Relaxed structures from a DFT study of these cases:
- solid W(C5H5)(CO)3H; molecular crystal, 4 formula units per primitive cell
- gaseous W(C5H5)(CO)3H; 4 formula units per primitive cell

They can include metastable forms, forms that only their symmetry keeps from distorting, and reference structures, such as a clean host or a free molecule. Many lattices were held, and may come from another functional.

The crystal (W(C5H5)(CO)3H), relaxed in rev-vdW-DF2 with the lattice free:
{"group": "P2_1/c", "cell": {"a": 6.797, "b": 10.94, "c": 11.962, "beta": 108.85}, "sites": [["C", "4e", 0.1055, 0.2039, 0.193], ["C", "4e", 0.1197, 0.1708, 0.7291], ["C", "4e", 0.1636, 0.13, 0.2972], ["C", "4e", 0.1865, 0.1668, 0.8551], ["C", "4e", 0.214, 0.2104, 0.3974], ["C", "4e", 0.3287, 0.6344, 0.6263], ["C", "4e", 0.3322, 0.6345, 0.0928], ["C", "4e", 0.4351, 0.6573, 0.3156], ["H", "4e", 0.0553, 0.1699, 0.1027], ["H", "4e", 0.0868, 0.0925, 0.6698], ["H", "4e", 0.1675, 0.0307, 0.3001], ["H", "4e", 0.2133, 0.0846, 0.9091], ["H", "4e", 0.2629, 0.182, 0.4896], ["H", "4e", 0.4903, 0.6569, 0.8012], ["O", "4e", 0.2051, 0.5589, 0.5839], ["O", "4e", 0.2093, 0.5698, 0.0284], ["O", "4e", 0.3776, 0.6071, 0.3857], ["W", "4e", 0.4573, 0.2418, 0.2982]]}

A free molecule (8 C, 6 H, 3 O and 1 W atoms), relaxed in rev-vdW-DF2:
18
pbc="F F F"
H 2.016 1.314 -1.29
H -0.562 2.107 -1.515
H 2.059 -1.385 -1.242
H -2.115 -0.122 -1.6
H -0.482 -2.275 -1.428
H 1.218 -0.905 1.443
O 1.702 1.812 2.515
O -2.332 1.544 2.072
O -1.201 -2.354 2.347
C 1.044 1.127 1.835
C -1.472 0.966 1.533
C -0.762 -1.463 1.732
C 1.148 0.662 -1.339
C -0.214 1.08 -1.447
C 1.171 -0.764 -1.321
C -1.033 -0.097 -1.493
C -0.172 -1.234 -1.412
W -0.013 -0.014 0.61

A free molecule (8 C, 6 H, 3 O and 1 W atoms), relaxed in rev-vdW-DF2:
18
pbc="F F F"
H -0.47 -1.807 -1.962
H -2.183 -1.633 0.131
H 2.029 -1.411 -1.026
H -0.72 -1.155 2.366
H 1.889 -1.035 1.643
H -1.505 1.289 0.709
O 0.61 2.792 2.08
O 1.912 2.325 -1.749
O -2.122 1.898 -2.094
C 0.342 2.002 1.263
C 1.161 1.687 -1.121
C -1.359 1.446 -1.335
C -0.2 -1.613 -0.928
C -1.104 -1.509 0.174
C 1.119 -1.411 -0.43
C -0.33 -1.256 1.356
C 1.046 -1.205 0.977
W -0.114 0.598 -0.053
